Relaxed structures from a DFT study of gaseous Rh(allyl)(CO); name: (allyl)(carbonyl)rhodium

They can include metastable forms and fragments. An ion may have rearranged or come apart. Learned potentials proposed many of the starting structures.

The neutral form of Rh(allyl)(CO) (4 C, 5 H, 1 O and 1 Rh atoms, singlet), relaxed in ωB97X-D3(BJ):
11
pbc="F F F"
Rh -0.462 -1.044 -0.218
C 0.899 0.499 -0.157
C -0.227 0.887 0.634
C -1.478 0.886 0.017
H 1.85 0.347 0.342
H 0.981 0.868 -1.178
H -0.149 0.925 1.716
H -2.374 1.005 0.616
H -1.565 1.153 -1.035
C 0.832 -2.388 -0.345
O 1.693 -3.138 -0.391

The cation of Rh(allyl)(CO) (4 C, 5 H, 1 O and 1 Rh atoms, charge +1, doublet), relaxed in ωB97X-D3(BJ):
11
pbc="F F F"
Rh -0.403 -1.031 -0.159
C 0.914 0.563 0.043
C -0.294 0.962 0.694
C -1.461 0.921 -0.05
H 1.808 0.403 0.636
H 1.091 0.881 -0.983
H -0.339 0.993 1.779
H -2.428 0.993 0.435
H -1.439 1.117 -1.121
C 0.883 -2.516 -0.532
O 1.668 -3.288 -0.741

The anion of Rh(allyl)(CO) (4 C, 5 H, 1 O and 1 Rh atoms, charge -1, doublet), relaxed in ωB97X-D3(BJ):
11
pbc="F F F"
Rh 0.178 -0.93 0.654
C -0.277 0.257 -1.125
C 0.191 1.083 -0.081
C -0.452 1.169 1.176
H 0.322 0.169 -2.026
H -1.344 0.093 -1.26
H 1.196 1.491 -0.167
H 0.003 1.762 1.961
H -1.532 1.051 1.239
C 0.677 -2.575 0.062
O 1.039 -3.569 -0.432
